Relaxed structures from a DFT study of a neutral Si atom on Ga's site in H-covered GaN(0001)-2×2 with N adatoms

They can include metastable forms and reference structures, such as a clean host or a free molecule. Learned potentials proposed many of the starting structures, and made any amorphous part.

A slab (B3F9Ga59H15N63Si), relaxed in r2SCAN+rVV10 with the first 45 atoms held:
150
Lattice="11.0051 0 0 -5.5026 9.5307 0 0 0 27.5" pbc="T T F"
F 0.544 0.077 6
F 2.546 1.078 6
F 7.915 2.021 6
F 6.047 3.254 6
F 8.049 4.255 6
F 2.412 5.198 6
F 0.545 6.431 6
F 2.546 7.432 6
F -3.091 8.375 6
B 1.834 0 6.457
B 7.337 3.177 6.457
B 1.834 6.354 6.457
H 7.337 0 6.987
H -0.917 1.588 6.987
H 4.586 1.588 6.987
H 1.834 3.177 6.987
H -0.917 4.765 6.987
H 4.585 4.765 6.987
H -3.668 6.354 6.987
H -0.917 7.942 6.987
H 4.585 7.942 6.987
N 1.834 0 7.997
N 7.337 0 7.997
N -0.917 1.588 7.997
N 4.586 1.588 7.997
N 1.834 3.177 7.997
N 7.337 3.177 7.997
N -0.917 4.765 7.997
N 4.585 4.765 7.997
N -3.668 6.354 7.997
N 1.834 6.354 7.997
N -0.917 7.942 7.997
N 4.585 7.942 7.997
Ga 3.668 0 8.635
Ga 9.171 0 8.635
Ga 0.917 1.588 8.635
Ga 6.42 1.588 8.635
Ga -1.834 3.177 8.635
Ga 3.668 3.177 8.635
Ga 0.917 4.765 8.635
Ga 6.42 4.765 8.635
Ga -1.834 6.354 8.635
Ga 3.668 6.354 8.635
Ga -4.585 7.942 8.635
Ga 0.917 7.942 8.635
N 3.676 0 10.577
N 0.914 1.594 10.583
N 6.417 1.583 10.578
N -1.828 3.178 10.577
N 3.669 3.177 10.569
N 0.913 4.76 10.577
N 6.416 4.771 10.583
N -1.834 6.354 10.569
N 3.675 6.354 10.577
N 0.914 7.948 10.583
N 6.416 7.935 10.577
N 3.668 9.53 10.569
Ga 7.337 0.003 11.232
Ga 4.587 1.587 11.227
Ga 10.082 1.59 11.228
Ga 1.836 3.182 11.228
Ga 7.338 3.174 11.216
Ga -0.916 4.765 11.227
Ga 4.583 4.767 11.232
Ga -3.668 6.357 11.232
Ga 1.836 6.351 11.216
Ga -0.92 7.943 11.232
Ga 4.586 7.941 11.227
Ga -3.665 9.526 11.211
N 7.343 0.007 13.176
N 4.586 1.59 13.167
N 10.075 1.587 13.171
N 1.842 3.187 13.171
N 7.341 3.169 13.167
N -0.918 4.767 13.167
N 4.576 4.764 13.176
N 1.839 6.346 13.167
N -3.662 6.362 13.176
N -0.927 7.941 13.176
N 4.585 7.943 13.167
N -3.662 9.52 13.162
Ga 3.673 0.009 13.825
Ga 0.918 1.587 13.762
Ga 6.41 1.59 13.829
Ga -1.831 3.188 13.825
Ga 3.676 3.167 13.83
Ga 0.906 4.768 13.825
Ga 6.421 4.764 13.786
Ga -1.829 6.344 13.833
Ga 3.672 6.363 13.829
Ga 0.918 7.941 13.786
Ga 6.409 7.943 13.825
Ga 3.673 9.52 13.83
N 0.917 1.588 15.681
N 6.42 4.765 15.707
N 0.918 7.942 15.707
N 3.677 0.021 15.786
N 6.396 1.589 15.785
N -1.821 3.195 15.786
N 3.677 3.156 15.789
N 0.895 4.763 15.786
N -1.822 6.334 15.787
N 3.679 6.373 15.784
N 6.397 7.946 15.786
N 3.683 9.513 15.789
Ga 1.825 0.016 16.343
Ga -0.898 1.589 16.342
Ga 1.825 3.161 16.341
Ga 7.328 3.193 16.377
Ga 4.604 4.766 16.377
Ga 7.327 6.339 16.377
Ga 1.826 6.37 16.378
Ga -0.899 7.943 16.377
Ga 1.825 9.515 16.376
Ga 4.59 1.588 16.53
Ga -0.919 4.768 16.53
Ga 4.584 7.939 16.53
N 1.753 0.143 18.284
N -0.752 1.59 18.283
N 1.752 3.035 18.282
N 7.345 3.212 18.283
N 4.612 4.743 18.284
N 7.304 6.345 18.282
N 1.801 6.365 18.284
N -0.891 7.967 18.283
N 1.843 9.498 18.282
N 4.59 1.589 18.723
N -0.919 4.77 18.723
N 4.584 7.94 18.723
Si 0.918 1.59 18.805
Ga 6.42 4.767 19.01
Ga 0.918 7.943 19.01
Ga 9.116 0.126 19.075
Ga 6.602 1.589 19.056
Ga 9.115 3.052 19.077
Ga 3.588 3.288 19.073
Ga 1.053 4.751 19.074
Ga 3.577 6.196 19.062
Ga -1.925 6.513 19.057
Ga -4.449 7.958 19.075
Ga -1.915 9.42 19.078
N 8.32 1.589 20.248
N 2.717 4.706 20.248
N -2.785 8 20.249
H 0.918 1.591 20.302
H 6.423 4.766 20.583
H 0.917 7.944 20.583
H 8.344 1.589 21.265
H 2.705 4.684 21.265
H -2.797 8.022 21.265

A slab (B3F9Ga59H15N63Si), relaxed in r2SCAN+rVV10 with the first 45 atoms held:
150
Lattice="11.0051 0 0 -5.5026 9.5307 0 0 0 27.5" pbc="T T F"
F 0.544 0.077 6
F 2.546 1.078 6
F 7.915 2.021 6
F 6.047 3.254 6
F 8.049 4.255 6
F 2.412 5.198 6
F 0.545 6.431 6
F 2.546 7.432 6
F -3.091 8.375 6
B 1.834 0 6.457
B 7.337 3.177 6.457
B 1.834 6.354 6.457
H 7.337 0 6.987
H -0.917 1.588 6.987
H 4.586 1.588 6.987
H 1.834 3.177 6.987
H -0.917 4.765 6.987
H 4.585 4.765 6.987
H -3.668 6.354 6.987
H -0.917 7.942 6.987
H 4.585 7.942 6.987
N 1.834 0 7.997
N 7.337 0 7.997
N -0.917 1.588 7.997
N 4.586 1.588 7.997
N 1.834 3.177 7.997
N 7.337 3.177 7.997
N -0.917 4.765 7.997
N 4.585 4.765 7.997
N -3.668 6.354 7.997
N 1.834 6.354 7.997
N -0.917 7.942 7.997
N 4.585 7.942 7.997
Ga 3.668 0 8.635
Ga 9.171 0 8.635
Ga 0.917 1.588 8.635
Ga 6.42 1.588 8.635
Ga -1.834 3.177 8.635
Ga 3.668 3.177 8.635
Ga 0.917 4.765 8.635
Ga 6.42 4.765 8.635
Ga -1.834 6.354 8.635
Ga 3.668 6.354 8.635
Ga -4.585 7.942 8.635
Ga 0.917 7.942 8.635
N 9.17 -0.001 10.57
N 0.912 1.593 10.582
N 6.419 1.581 10.576
N -1.826 3.178 10.578
N 3.668 3.177 10.57
N 0.912 4.762 10.577
N 6.418 4.772 10.582
N -1.833 6.354 10.57
N 3.673 6.357 10.577
N 0.914 7.947 10.584
N 6.415 7.936 10.578
N -1.828 9.528 10.576
Ga 7.338 0.001 11.235
Ga 4.589 1.583 11.218
Ga 10.082 1.588 11.232
Ga 1.83 3.181 11.225
Ga 7.34 3.174 11.213
Ga -0.917 4.765 11.23
Ga 4.584 4.772 11.225
Ga -3.666 6.358 11.232
Ga 1.836 6.351 11.219
Ga -0.918 7.942 11.235
Ga 4.586 7.942 11.23
Ga -3.667 9.526 11.213
N 7.343 0.004 13.18
N 4.589 1.583 13.155
N 10.075 1.585 13.176
N 1.832 3.186 13.167
N 7.343 3.169 13.164
N -0.918 4.769 13.172
N 4.579 4.772 13.167
N 1.838 6.347 13.172
N -3.659 6.363 13.176
N -0.923 7.939 13.18
N 4.583 7.944 13.172
N -3.664 9.521 13.164
Ga 3.671 0.006 13.819
Ga 0.914 1.583 13.778
Ga 6.413 1.589 13.819
Ga -1.829 3.186 13.829
Ga 3.674 3.168 13.783
Ga 0.906 4.77 13.831
Ga 6.425 4.765 13.778
Ga -1.827 6.346 13.842
Ga 3.67 6.366 13.832
Ga 0.919 7.939 13.801
Ga 6.409 7.942 13.829
Ga 3.672 9.521 13.842
N 0.915 1.586 15.7
N 3.68 3.157 15.724
N 6.423 4.766 15.7
N 0.92 7.937 15.727
N 3.677 0.02 15.78
N 6.397 1.591 15.78
N -1.822 3.196 15.783
N 0.898 4.764 15.797
N -1.82 6.34 15.8
N 3.679 6.369 15.797
N 6.396 7.942 15.783
N 3.674 9.512 15.799
Ga 1.841 3.153 16.322
Ga 4.603 4.748 16.323
Ga 1.822 0.012 16.375
Ga -0.9 1.59 16.381
Ga 7.332 3.193 16.374
Ga 7.327 6.34 16.381
Ga 1.827 6.366 16.404
Ga -0.898 7.95 16.397
Ga 1.818 9.519 16.395
Ga 4.577 1.603 16.451
Ga -0.92 4.764 16.533
Ga 4.588 7.945 16.534
N 1.964 3.131 18.24
N 4.562 4.631 18.242
N 1.809 0.033 18.278
N -0.851 1.603 18.291
N 7.323 3.217 18.277
N 7.293 6.305 18.289
N 1.825 6.372 18.335
N -0.883 7.983 18.307
N 1.782 9.523 18.305
N -0.899 4.759 18.718
N 4.582 7.926 18.718
N 4.487 1.761 18.816
Ga 0.945 1.59 19.005
Si 3.569 3.351 18.961
Ga 1.084 4.728 19.035
Ga 6.407 4.743 19.005
Ga 3.617 6.191 19.04
Ga 0.913 7.952 19.049
Ga 9.08 0.155 19.071
Ga 6.564 1.63 19.091
Ga 9.096 3.042 19.073
Ga -1.922 6.51 19.071
Ga -4.431 7.94 19.071
Ga -1.941 9.426 19.096
N 2.885 4.531 20.196
N 8.253 1.611 20.277
N -2.772 7.952 20.278
H 0.99 1.683 20.57
H 6.305 4.75 20.571
H 0.918 7.945 20.62
H 2.943 4.434 21.204
H 8.272 1.613 21.293
H -2.782 7.937 21.294

A slab (B3F9Ga59H15N63Si), relaxed in r2SCAN+rVV10 with the first 45 atoms held:
150
Lattice="11.0051 0 0 -5.5026 9.5307 0 0 0 27.5" pbc="T T F"
F 0.544 0.077 6
F 2.546 1.078 6
F 7.915 2.021 6
F 6.047 3.254 6
F 8.049 4.255 6
F 2.412 5.198 6
F 0.545 6.431 6
F 2.546 7.432 6
F -3.091 8.375 6
B 1.834 0 6.457
B 7.337 3.177 6.457
B 1.834 6.354 6.457
H 7.337 0 6.987
H -0.917 1.588 6.987
H 4.586 1.588 6.987
H 1.834 3.177 6.987
H -0.917 4.765 6.987
H 4.585 4.765 6.987
H -3.668 6.354 6.987
H -0.917 7.942 6.987
H 4.585 7.942 6.987
N 1.834 0 7.997
N 7.337 0 7.997
N -0.917 1.588 7.997
N 4.586 1.588 7.997
N 1.834 3.177 7.997
N 7.337 3.177 7.997
N -0.917 4.765 7.997
N 4.585 4.765 7.997
N -3.668 6.354 7.997
N 1.834 6.354 7.997
N -0.917 7.942 7.997
N 4.585 7.942 7.997
Ga 3.668 0 8.635
Ga 9.171 0 8.635
Ga 0.917 1.588 8.635
Ga 6.42 1.588 8.635
Ga -1.834 3.177 8.635
Ga 3.668 3.177 8.635
Ga 0.917 4.765 8.635
Ga 6.42 4.765 8.635
Ga -1.834 6.354 8.635
Ga 3.668 6.354 8.635
Ga -4.585 7.942 8.635
Ga 0.917 7.942 8.635
N 3.675 -0.001 10.576
N 9.169 -0.001 10.569
N 0.915 1.594 10.586
N 6.417 1.582 10.576
N -1.829 3.178 10.577
N 3.668 3.177 10.567
N 0.914 4.758 10.577
N 6.416 4.77 10.586
N -1.833 6.355 10.569
N 3.676 6.353 10.577
N 0.913 7.949 10.586
N 6.417 7.938 10.577
Ga 7.337 0.005 11.234
Ga 4.586 1.587 11.213
Ga 10.083 1.59 11.229
Ga 1.837 3.18 11.234
Ga 7.338 3.172 11.217
Ga -0.916 4.764 11.227
Ga 4.581 4.765 11.234
Ga 1.837 6.349 11.213
Ga -3.667 6.358 11.23
Ga -0.922 7.945 11.234
Ga 4.586 7.941 11.227
Ga -3.665 9.527 11.217
N 4.585 1.589 13.149
N 7.338 0.015 13.183
N 10.077 1.587 13.169
N 1.849 3.184 13.183
N 7.337 3.162 13.174
N -0.918 4.766 13.165
N 4.572 4.756 13.182
N 1.84 6.345 13.161
N -3.661 6.363 13.17
N -0.931 7.949 13.183
N 4.585 7.943 13.165
N -3.655 9.523 13.174
Ga 3.679 0.022 13.822
Ga 0.914 1.586 13.778
Ga 6.395 1.59 13.821
Ga -1.829 3.186 13.828
Ga 3.681 3.155 13.826
Ga 0.907 4.768 13.828
Ga 6.423 4.768 13.777
Ga -1.829 6.343 13.833
Ga 3.672 6.364 13.828
Ga 0.92 7.936 13.778
Ga 6.41 7.943 13.828
Ga 3.675 9.521 13.833
N 0.91 1.587 15.69
N 6.424 4.771 15.69
N 0.921 7.935 15.69
N 3.751 0.143 15.82
N 6.255 1.588 15.819
N 3.751 3.034 15.821
N -1.842 3.193 15.778
N 0.907 4.75 15.777
N -1.816 6.352 15.781
N 3.686 6.355 15.778
N 6.409 7.957 15.778
N 3.661 9.514 15.78
Ga 1.821 0.035 16.379
Ga -0.908 1.588 16.38
Ga 1.82 3.141 16.376
Ga 7.313 3.206 16.378
Ga 4.624 4.759 16.377
Ga 7.332 6.346 16.38
Ga 1.83 6.361 16.38
Ga -0.879 7.949 16.379
Ga 1.81 9.501 16.377
Si 4.586 1.589 16.476
Ga -0.917 4.765 16.548
Ga 4.586 7.941 16.548
N 1.801 0.035 18.269
N -0.878 1.589 18.276
N 1.801 3.142 18.265
N 7.324 3.224 18.267
N 4.633 4.778 18.267
N 7.318 6.321 18.275
N 1.815 6.387 18.276
N -0.87 7.931 18.269
N 1.821 9.484 18.266
N 4.586 1.589 18.351
N -0.917 4.765 18.714
N 4.585 7.942 18.714
Ga 0.911 1.589 19.017
Ga 6.591 1.588 18.988
Ga 3.583 3.325 18.988
Ga 6.423 4.771 19.017
Ga 0.921 7.937 19.018
Ga -1.92 9.382 18.995
Ga 9.092 0.139 19.061
Ga 9.092 3.036 19.064
Ga 1.078 4.766 19.061
Ga 3.586 6.215 19.064
Ga -1.916 6.492 19.062
Ga -4.425 7.941 19.062
N 8.24 1.587 20.249
N 2.757 4.753 20.249
N -2.747 7.95 20.25
H 0.912 1.591 20.586
H 6.422 4.769 20.586
H 0.923 7.939 20.587
H 8.218 1.587 21.265
H 2.769 4.733 21.265
H -2.735 7.969 21.266

A slab (B3F9Ga59H15N63Si), relaxed in r2SCAN+rVV10 with the first 45 atoms held:
150
Lattice="11.0051 0 0 -5.5026 9.5307 0 0 0 27.5" pbc="T T F"
F 0.544 0.077 6
F 2.546 1.078 6
F 7.915 2.021 6
F 6.047 3.254 6
F 8.049 4.255 6
F 2.412 5.198 6
F 0.545 6.431 6
F 2.546 7.432 6
F -3.091 8.375 6
B 1.834 0 6.457
B 7.337 3.177 6.457
B 1.834 6.354 6.457
H 7.337 0 6.987
H -0.917 1.588 6.987
H 4.586 1.588 6.987
H 1.834 3.177 6.987
H -0.917 4.765 6.987
H 4.585 4.765 6.987
H -3.668 6.354 6.987
H -0.917 7.942 6.987
H 4.585 7.942 6.987
N 1.834 0 7.997
N 7.337 0 7.997
N -0.917 1.588 7.997
N 4.586 1.588 7.997
N 1.834 3.177 7.997
N 7.337 3.177 7.997
N -0.917 4.765 7.997
N 4.585 4.765 7.997
N -3.668 6.354 7.997
N 1.834 6.354 7.997
N -0.917 7.942 7.997
N 4.585 7.942 7.997
Ga 3.668 0 8.635
Ga 9.171 0 8.635
Ga 0.917 1.588 8.635
Ga 6.42 1.588 8.635
Ga -1.834 3.177 8.635
Ga 3.668 3.177 8.635
Ga 0.917 4.765 8.635
Ga 6.42 4.765 8.635
Ga -1.834 6.354 8.635
Ga 3.668 6.354 8.635
Ga -4.585 7.942 8.635
Ga 0.917 7.942 8.635
N 3.674 0.001 10.58
N 9.171 0.002 10.571
N 0.912 1.591 10.581
N 6.415 1.582 10.578
N -1.826 3.176 10.58
N 3.67 3.177 10.566
N 0.913 4.761 10.574
N 6.416 4.771 10.584
N -1.834 6.352 10.57
N 3.675 6.354 10.578
N 0.914 7.948 10.584
N 6.418 7.938 10.579
Ga 7.337 0.004 11.233
Ga 4.586 1.588 11.228
Ga 10.086 1.589 11.236
Ga 1.834 3.179 11.211
Ga 7.338 3.173 11.215
Ga -0.916 4.764 11.228
Ga 4.582 4.766 11.231
Ga 1.836 6.35 11.215
Ga -3.667 6.357 11.233
Ga -0.921 7.943 11.231
Ga 4.587 7.942 11.225
Ga -3.667 9.529 11.22
N 1.84 3.183 13.146
N 1.835 0.001 13.178
N 7.342 0.009 13.177
N -0.917 1.588 13.187
N 4.579 1.596 13.173
N 7.342 3.167 13.164
N -0.909 4.764 13.173
N 4.571 4.759 13.179
N 1.837 6.339 13.17
N -3.661 6.362 13.177
N -0.929 7.941 13.173
N 4.585 7.944 13.162
Ga 3.674 0.007 13.83
Ga 0.927 1.602 13.779
Ga 6.406 1.592 13.831
Ga -1.833 3.187 13.83
Ga 3.657 3.168 13.815
Ga 0.917 4.752 13.81
Ga 6.42 4.761 13.781
Ga -1.825 6.341 13.835
Ga 3.675 6.368 13.824
Ga 0.916 7.939 13.781
Ga 6.408 7.944 13.83
Ga 3.676 9.52 13.834
N 0.993 1.72 15.736
N 6.397 4.757 15.698
N 0.921 7.918 15.698
N 3.681 0.014 15.779
N 6.366 1.594 15.783
N -1.829 3.195 15.779
N 3.527 3.158 15.8
N 0.972 4.634 15.797
N -1.803 6.31 15.786
N 3.683 6.38 15.774
N 6.4 7.964 15.781
N 3.696 9.524 15.784
Si 1.828 3.167 16.343
Ga 1.84 0.023 16.384
Ga -0.9 1.606 16.383
Ga 7.317 3.19 16.383
Ga 4.585 4.772 16.372
Ga 7.328 6.335 16.374
Ga 1.84 6.356 16.372
Ga -0.896 7.932 16.383
Ga 1.822 9.514 16.374
Ga 4.564 1.574 16.556
Ga -0.918 4.739 16.556
Ga 4.589 7.947 16.55
N 1.821 3.156 18.069
N 1.808 0.038 18.279
N -0.872 1.585 18.279
N 7.314 3.208 18.281
N 4.622 4.754 18.265
N 7.315 6.316 18.272
N 1.805 6.38 18.265
N -0.879 7.939 18.281
N 1.812 9.493 18.272
N 4.568 1.581 18.695
N -0.915 4.747 18.695
N 4.578 7.929 18.716
Ga 0.932 1.615 18.952
Ga 3.582 3.296 19.007
Ga 1.063 4.751 19.007
Ga 6.417 4.763 19.01
Ga 3.575 6.193 19.046
Ga 0.916 7.939 19.01
Ga 9.087 0.13 19.063
Ga 6.579 1.583 19.058
Ga 9.082 3.024 19.073
Ga -1.919 6.49 19.058
Ga -4.432 7.935 19.063
Ga -1.923 9.378 19.073
N 2.692 4.663 20.198
N 8.254 1.576 20.265
N -2.762 7.937 20.265
H 1.047 1.815 20.502
H 6.394 4.77 20.582
H 0.933 7.923 20.582
H 2.66 4.608 21.211
H 8.254 1.576 21.281
H -2.762 7.936 21.281

A slab (B3F9Ga59H15N63Si), relaxed in r2SCAN+rVV10 with the first 45 atoms held:
150
Lattice="11.0051 0 0 -5.5026 9.5307 0 0 0 27.5" pbc="T T F"
F 0.544 0.077 6
F 2.546 1.078 6
F 7.915 2.021 6
F 6.047 3.254 6
F 8.049 4.255 6
F 2.412 5.198 6
F 0.545 6.431 6
F 2.546 7.432 6
F -3.091 8.375 6
B 1.834 0 6.457
B 7.337 3.177 6.457
B 1.834 6.354 6.457
H 7.337 0 6.987
H -0.917 1.588 6.987
H 4.586 1.588 6.987
H 1.834 3.177 6.987
H -0.917 4.765 6.987
H 4.585 4.765 6.987
H -3.668 6.354 6.987
H -0.917 7.942 6.987
H 4.585 7.942 6.987
N 1.834 0 7.997
N 7.337 0 7.997
N -0.917 1.588 7.997
N 4.586 1.588 7.997
N 1.834 3.177 7.997
N 7.337 3.177 7.997
N -0.917 4.765 7.997
N 4.585 4.765 7.997
N -3.668 6.354 7.997
N 1.834 6.354 7.997
N -0.917 7.942 7.997
N 4.585 7.942 7.997
Ga 3.668 0 8.635
Ga 9.171 0 8.635
Ga 0.917 1.588 8.635
Ga 6.42 1.588 8.635
Ga -1.834 3.177 8.635
Ga 3.668 3.177 8.635
Ga 0.917 4.765 8.635
Ga 6.42 4.765 8.635
Ga -1.834 6.354 8.635
Ga 3.668 6.354 8.635
Ga -4.585 7.942 8.635
Ga 0.917 7.942 8.635
N 3.679 0.011 10.585
N 9.17 0 10.568
N 0.92 1.601 10.59
N 6.405 1.585 10.585
N -1.828 3.177 10.573
N 3.668 3.177 10.557
N 0.921 4.751 10.584
N 6.407 4.769 10.59
N 3.679 6.344 10.584
N -1.834 6.354 10.568
N 0.914 7.948 10.579
N 6.416 7.936 10.573
Ga 7.335 0.004 11.232
Ga 4.578 1.602 11.227
Ga 10.085 1.591 11.231
Ga 1.851 3.179 11.23
Ga 7.342 3.173 11.215
Ga -0.915 4.763 11.226
Ga 4.575 4.752 11.23
Ga -3.669 6.357 11.231
Ga 1.835 6.353 11.214
Ga -0.92 7.946 11.232
Ga 4.587 7.939 11.226
Ga -3.667 9.524 11.215
N 7.325 0.027 13.17
N -0.905 1.593 13.168
N 4.508 1.723 13.206
N 1.99 3.184 13.213
N 7.349 3.166 13.157
N 4.502 4.634 13.213
N -0.894 4.761 13.16
N 7.327 6.346 13.168
N 1.836 6.351 13.156
N 4.579 7.921 13.16
N -0.935 7.966 13.17
N -3.665 9.515 13.157
Ga 3.655 0.021 13.844
Ga 0.934 1.573 13.79
Ga 6.408 1.611 13.844
Ga -1.82 3.187 13.839
Si 3.671 3.172 13.818
Ga 6.424 4.743 13.79
Ga 0.921 4.781 13.841
Ga -1.827 6.343 13.838
Ga 3.653 6.358 13.841
Ga 0.913 7.95 13.789
Ga 6.404 7.935 13.839
Ga 3.674 9.52 13.838
N 3.677 3.163 15.591
N 0.919 1.585 15.69
N 6.422 4.762 15.69
N 0.916 7.944 15.695
N 3.678 0.026 15.777
N 6.392 1.593 15.777
N -1.819 3.198 15.778
N 0.893 4.768 15.771
N -1.82 6.331 15.777
N 3.678 6.376 15.772
N 6.393 7.94 15.778
N 3.681 9.507 15.777
Ga 1.821 3.162 16.34
Ga 4.605 4.77 16.341
Ga 1.822 0.01 16.384
Ga -0.9 1.587 16.379
Ga 7.334 3.193 16.384
Ga 7.33 6.338 16.379
Ga 1.822 6.374 16.38
Ga -0.898 7.941 16.381
Ga 1.826 9.514 16.38
Ga 4.588 1.584 16.53
Ga -0.918 4.764 16.553
Ga 4.587 7.942 16.553
N 1.838 3.139 18.226
N 4.618 4.744 18.228
N 1.814 0.029 18.277
N -0.869 1.584 18.274
N 7.323 3.21 18.277
N 7.318 6.311 18.273
N 1.815 6.388 18.272
N -0.874 7.938 18.275
N 1.818 9.493 18.274
N 4.586 1.589 18.679
N -0.908 4.758 18.706
N 4.588 7.931 18.706
Ga 0.93 1.596 18.994
Ga 3.594 3.307 19.043
Ga 1.091 4.755 19.037
Ga 6.409 4.759 18.994
Ga 3.591 6.198 19.04
Ga 0.92 7.94 19.015
Ga 9.094 0.136 19.059
Ga 6.589 1.585 19.055
Ga 9.096 3.029 19.064
Ga -1.913 6.489 19.059
Ga -4.42 7.934 19.061
Ga -1.916 9.382 19.058
N 2.764 4.742 20.239
N 8.259 1.583 20.262
N -2.75 7.934 20.262
H 0.953 1.645 20.565
H 6.355 4.764 20.565
H 0.923 7.936 20.586
H 8.258 1.583 21.278
H 2.766 4.74 21.255
H -2.749 7.935 21.278

A slab (B3F9Ga59H15N63Si), relaxed in r2SCAN+rVV10 with the first 45 atoms held:
150
Lattice="11.0051 0 0 -5.5026 9.5307 0 0 0 27.5" pbc="T T F"
F 0.544 0.077 6
F 2.546 1.078 6
F 7.915 2.021 6
F 6.047 3.254 6
F 8.049 4.255 6
F 2.412 5.198 6
F 0.545 6.431 6
F 2.546 7.432 6
F -3.091 8.375 6
B 1.834 0 6.457
B 7.337 3.177 6.457
B 1.834 6.354 6.457
H 7.337 0 6.987
H -0.917 1.588 6.987
H 4.586 1.588 6.987
H 1.834 3.177 6.987
H -0.917 4.765 6.987
H 4.585 4.765 6.987
H -3.668 6.354 6.987
H -0.917 7.942 6.987
H 4.585 7.942 6.987
N 1.834 0 7.997
N 7.337 0 7.997
N -0.917 1.588 7.997
N 4.586 1.588 7.997
N 1.834 3.177 7.997
N 7.337 3.177 7.997
N -0.917 4.765 7.997
N 4.585 4.765 7.997
N -3.668 6.354 7.997
N 1.834 6.354 7.997
N -0.917 7.942 7.997
N 4.585 7.942 7.997
Ga 3.668 0 8.635
Ga 9.171 0 8.635
Ga 0.917 1.588 8.635
Ga 6.42 1.588 8.635
Ga -1.834 3.177 8.635
Ga 3.668 3.177 8.635
Ga 0.917 4.765 8.635
Ga 6.42 4.765 8.635
Ga -1.834 6.354 8.635
Ga 3.668 6.354 8.635
Ga -4.585 7.942 8.635
Ga 0.917 7.942 8.635
N 3.664 0.002 10.585
N 9.178 0.008 10.576
N 0.913 1.594 10.569
N 6.416 1.582 10.573
N -1.821 3.169 10.584
N 3.658 3.174 10.576
N 0.918 4.749 10.584
N 6.416 4.771 10.583
N -1.834 6.353 10.565
N 3.675 6.354 10.573
N -4.585 7.947 10.585
N 0.914 7.948 10.583
Ga 1.827 0.012 11.213
Ga 7.339 0.005 11.231
Ga -0.903 1.589 11.23
Ga 4.589 1.587 11.226
Ga 1.826 3.165 11.23
Ga 7.341 3.172 11.215
Ga -0.918 4.767 11.226
Ga 4.58 4.766 11.231
Ga 1.837 6.348 11.215
Ga -3.667 6.36 11.231
Ga -0.923 7.944 11.231
Ga 4.585 7.938 11.226
N 7.369 0.015 13.169
N 1.761 0.128 13.205
N -0.77 1.588 13.212
N 4.593 1.59 13.157
N 1.762 3.049 13.212
N 7.367 3.162 13.16
N 4.557 4.746 13.169
N -0.921 4.773 13.157
N 1.833 6.321 13.161
N -3.669 6.387 13.17
N 4.581 7.937 13.157
N -0.946 7.96 13.169
Ga 3.676 0.032 13.843
Si 0.918 1.587 13.788
Ga 6.419 1.59 13.839
Ga 3.677 3.145 13.847
Ga -1.813 3.2 13.842
Ga 0.886 4.759 13.842
Ga 6.421 4.764 13.782
Ga -1.833 6.352 13.843
Ga 3.668 6.356 13.839
Ga 0.918 7.941 13.782
Ga 6.389 7.952 13.843
Ga 3.692 9.507 13.847
N 0.918 1.588 15.54
N 6.42 4.765 15.69
N 0.917 7.942 15.69
N 3.68 0.025 15.775
N 6.394 1.589 15.778
N -1.818 3.2 15.774
N 3.681 3.15 15.777
N 0.888 4.763 15.774
N -1.821 6.331 15.781
N 3.681 6.375 15.778
N 6.391 7.945 15.775
N 3.685 9.507 15.777
Ga 1.829 0.009 16.355
Ga -0.906 1.589 16.354
Ga 1.829 3.168 16.354
Ga 7.326 3.193 16.378
Ga 4.605 4.767 16.378
Ga 7.328 6.336 16.377
Ga 1.825 6.371 16.378
Ga -0.897 7.941 16.378
Ga 1.823 9.514 16.377
Ga 4.59 1.588 16.558
Ga -0.919 4.769 16.559
Ga 4.583 7.937 16.559
N 1.808 0.046 18.243
N -0.864 1.59 18.243
N 1.808 3.133 18.242
N 7.32 3.215 18.273
N 4.627 4.763 18.272
N 7.314 6.321 18.271
N 1.811 6.388 18.273
N -0.876 7.947 18.273
N 1.817 9.495 18.271
N 4.587 1.589 18.705
N -0.918 4.767 18.704
N 4.585 7.941 18.704
Ga 9.097 0.142 19.044
Ga 0.918 1.59 19.001
Ga 9.096 3.035 19.047
Ga 3.583 3.313 19.044
Ga 1.077 4.76 19.045
Ga 6.42 4.767 19.013
Ga -4.425 7.949 19.045
Ga 0.918 7.944 19.013
Ga -1.92 9.395 19.048
Ga 6.591 1.589 19.055
Ga 3.582 6.205 19.058
Ga -1.92 6.503 19.055
N 8.28 1.588 20.247
N 2.738 4.742 20.247
N -2.765 7.965 20.247
H 0.918 1.59 20.57
H 6.42 4.767 20.585
H 0.918 7.944 20.585
H 8.294 1.588 21.263
H 2.731 4.73 21.263
H -2.772 7.977 21.263
